Relaxed structures from a DFT study of the aqueous cleavage of the Ga-O bond of Ga(OH)2(H2O)-OGa(OH)2(H2O) (a cluster model of Ga2O3) by acetic acid; 3 further explicit waters

They can include metastable forms and fragments. Learned potentials proposed many of the starting structures.

The reactants' complex (2 C, 2 Ga, 18 H and 12 O atoms, singlet), relaxed in B3LYP-D4 in a continuum of water:
34
pbc="F F F"
O 0.266 -1.052 -2.931
Ga 0.83 0.413 -1.905
O 0.919 2.031 -2.765
O 2.446 0.023 -1.082
O -0.528 0.398 -0.57
Ga -1.204 -1.124 0.335
O -2.91 -1.363 0.956
O -1.813 -1.8 -1.521
O -0.448 -0.491 2.108
O -1.132 1.883 2.7
C -0.899 2.821 1.877
C -1.067 4.246 2.365
O -0.507 2.635 0.688
O 0.147 -2.54 0.387
O 2.13 -1.065 1.314
O 0.956 -3.435 -1.923
H 0.251 -0.879 -3.884
H 0.073 2.268 -3.174
H 3.045 0.784 -1.096
H -0.511 1.244 0.002
H -2.959 -1.176 1.905
H -1.989 -2.753 -1.58
H -0.724 0.481 2.326
H 0.534 -0.507 2.068
H -1.111 -1.589 -2.21
H -1.217 4.941 1.529
H -1.9 4.319 3.078
H -0.145 4.537 2.897
H 0.988 -2.172 0.787
H 0.426 -2.935 -0.506
H 2.342 -0.618 0.44
H 2.967 -1.359 1.699
H 0.829 -2.585 -2.422
H 1.914 -3.581 -1.893

The products' complex (2 C, 2 Ga, 18 H and 12 O atoms, singlet), relaxed in B3LYP-D4 in a continuum of water:
34
pbc="F F F"
O -2.517 -2.026 0.56
Ga -2.744 -0.68 -0.686
O -1.257 -1.05 -1.874
O -4.294 -0.661 -1.669
O -2.474 1.016 0.028
Ga 1.127 0.298 0.292
O 0.178 1.687 -0.425
O 0.939 -1.331 -0.581
O 0.487 -0.064 2.087
O 2.928 0.754 0.655
C 3.63 1.005 -0.425
C 5.068 1.371 -0.182
O 3.124 0.939 -1.55
O -1.681 1.284 2.552
O -0.309 -2.528 1.945
O -0.385 1.16 -3.015
H -3.313 -2.163 1.095
H -0.393 -1.263 -1.361
H 0.866 -2.06 0.056
H -4.506 -1.537 -2.026
H -0.78 1.549 -0.235
H -1 -0.251 -2.432
H 0.203 -1.037 2.151
H -0.341 0.477 2.327
H -3.107 1.665 -0.315
H 5.112 2.263 0.462
H 5.589 1.565 -1.127
H 5.565 0.551 0.361
H -2.09 1.194 1.646
H -2.278 0.821 3.158
H -1.169 -2.383 1.451
H -0.537 -3.022 2.747
H 0.41 1.006 -3.549
H -0.053 1.45 -2.122

An intermediate (2 C, 2 Ga, 18 H and 12 O atoms, singlet), relaxed in B3LYP-D4 in a continuum of water:
34
pbc="F F F"
O -2.538 -0.549 -0.492
Ga -1.592 -0.104 -2.037
O -1.181 -1.679 -2.941
O -2.327 1.165 -3.137
O 0.108 0.444 -1.362
Ga 1.51 -0.575 -0.56
O 3.245 -0.725 -1.155
O 1.068 -2.183 -1.778
O 0.84 -1.64 0.913
O 0.406 2.431 0.295
C 1.396 2.02 0.951
C 1.937 2.835 2.096
O 1.974 0.896 0.727
O -1.857 1.138 1.538
O -0.081 -0.326 2.974
O -1.411 -2.833 0.379
H -3.496 -0.589 -0.641
H -1.1 -1.549 -3.898
H 0.21 -2.074 -2.317
H -2.702 1.903 -2.633
H 3.806 -0.059 -0.732
H 1.783 -2.336 -2.416
H 0.016 -2.182 0.674
H 0.571 -1.107 1.731
H 0.08 1.299 -0.837
H 1.507 2.429 3.028
H 1.641 3.888 2.007
H 3.029 2.741 2.164
H -1.216 1.731 1.102
H -2.144 0.524 0.814
H 0.552 0.301 3.359
H -0.757 0.239 2.51
H -1.365 -3.438 -0.377
H -1.912 -2.038 0.048

A reactant or product on its own (2 Ga, 8 H and 7 O atoms, singlet), relaxed in B3LYP-D4 in a continuum of water:
17
pbc="F F F"
O 1.829 2.489 -0.461
Ga 1.471 0.73 -0.141
O 2.714 -0.422 0.533
O 0.746 0.03 -1.801
O -0.1 0.501 0.913
Ga -1.628 -0.67 0.683
O -3.132 0.21 1.251
O -1.444 -2.19 1.691
O -1.469 -0.899 -1.173
H 2.62 2.787 0.013
H 3.601 -0.238 0.189
H -0.212 -0.399 -1.641
H 0.67 0.684 -2.516
H -3.333 0.975 0.692
H -0.655 -2.691 1.438
H -0.054 0.915 1.79
H -1.624 -1.813 -1.457
